Relaxed crystal structures

SrPdSb (Pnma), relaxed in PBE:
{"group": "Pnma", "cell": {"a": 7.833, "b": 4.78, "c": 8.107}, "sites": [["Sr", "4c", -0.0082, 0.25, 0.6984], ["Pd", "4c", 0.1832, 0.25, 0.082], ["Sb", "4c", 0.31, 0.25, 0.4088]]}

SrPdSn (Pnma), relaxed in PBE:
{"group": "Pnma", "cell": {"a": 7.73, "b": 4.798, "c": 8.193}, "sites": [["Sr", "4c", 0.0227, 0.25, 0.683], ["Sn", "4c", 0.1613, 0.25, 0.0735], ["Pd", "4c", 0.2982, 0.25, 0.392]]}

SrPdSi (P213), relaxed in PBE:
{"group": "P2_13", "cell": {"a": 6.561}, "sites": [["Sr", "4a", 0.1281, 0.1281, 0.1281], ["Pd", "4a", 0.4098, 0.4098, 0.4098], ["Si", "4a", 0.8367, 0.8367, 0.8367]]}

SrPdPb (Pnma), relaxed in PBE:
{"group": "Pnma", "cell": {"a": 7.751, "b": 4.857, "c": 8.536}, "sites": [["Sr", "4c", 0.0263, 0.25, 0.6849], ["Pb", "4c", 0.1601, 0.25, 0.0706], ["Pd", "4c", 0.2842, 0.25, 0.3891]]}

SrPdIn2 (Cmcm), relaxed in PBE:
{"group": "Cmcm", "cell": {"a": 4.567, "b": 11.055, "c": 8.029}, "sites": [["Sr", "4c", 0, 0.4392, 0.25], ["Pd", "4c", 0, 0.7197, 0.25], ["In", "8f", 0, 0.1517, 0.0542]]}

SrPd2Ge2 (I4/mmm), relaxed in PBE:
{"group": "I4/mmm", "cell": {"a": 4.457, "c": 10.27}, "sites": [["Sr", "2a", 0, 0, 0], ["Pd", "4d", 0, 0.5, 0.25], ["Ge", "4e", 0, 0, 0.3703]]}

SrPdZn (Pnma), relaxed in PBE:
{"group": "Pnma", "cell": {"a": 7.563, "b": 4.598, "c": 7.889}, "sites": [["Sr", "4c", 0.0084, 0.25, 0.6972], ["Zn", "4c", 0.1731, 0.25, 0.0822], ["Pd", "4c", 0.3051, 0.25, 0.4068]]}

SrPdBi (Pnma), relaxed in PBE:
{"group": "Pnma", "cell": {"a": 7.963, "b": 4.901, "c": 8.33}, "sites": [["Sr", "4c", 0.0108, 0.25, 0.6995], ["Bi", "4c", 0.1876, 0.25, 0.0905], ["Pd", "4c", 0.3096, 0.25, 0.4168]]}

SrPdGe (P213), relaxed in PBE:
{"group": "P2_13", "cell": {"a": 6.688}, "sites": [["Sr", "4a", 0.1293, 0.1293, 0.1293], ["Pd", "4a", 0.414, 0.414, 0.414], ["Ge", "4a", 0.8304, 0.8304, 0.8304]]}

SrPd2Be2 (Fddd), relaxed in PBE:
{"group": "Fddd", "origin": 1, "cell": {"a": 5.816, "b": 9.937, "c": 12.408}, "sites": [["Sr", "8a", 0, 0, 0], ["Pd", "16g", 0, 0, 0.3781], ["Be", "16f", 0, 0.3258, 0]]}

Sr2Pd3O8 (R-3m), relaxed in PBE:
{"group": "R-3m", "cell": {"a": 6.305, "c": 16.277}, "sites": [["Sr", "6c", 0, 0, 0.1447], ["Pd", "9e", 0.5, 0, 0], ["O", "6c", 0, 0, 0.3931], ["O", "18h", 0.8143, 0.1857, 0.0661]]}

SrPdO3 (Cmcm), relaxed in PBE:
{"group": "Cmcm", "cell": {"a": 3.21, "b": 10.297, "c": 7.642}, "sites": [["Sr", "4c", 0, 0.2508, 0.25], ["Pd", "4a", 0, 0, 0], ["O", "4c", 0, 0.9299, 0.25], ["O", "8f", 0, 0.6228, 0.0431]]}

Sr2Pd3O8 (C2/m), relaxed in PBE:
{"group": "C2/m", "cell": {"a": 11.664, "b": 6.298, "c": 5.341, "beta": 109.91}, "sites": [["Sr", "4i", 0.7191, 0, 0.663], ["Pd", "2c", 0, 0, 0.5], ["Pd", "4g", 0, 0.2523, 0], ["O", "8j", 0.101, 0.2207, 0.3905], ["O", "4i", 0.0929, 0, 0.9027], ["O", "4i", 0.099, 0.5, 0.9545]]}
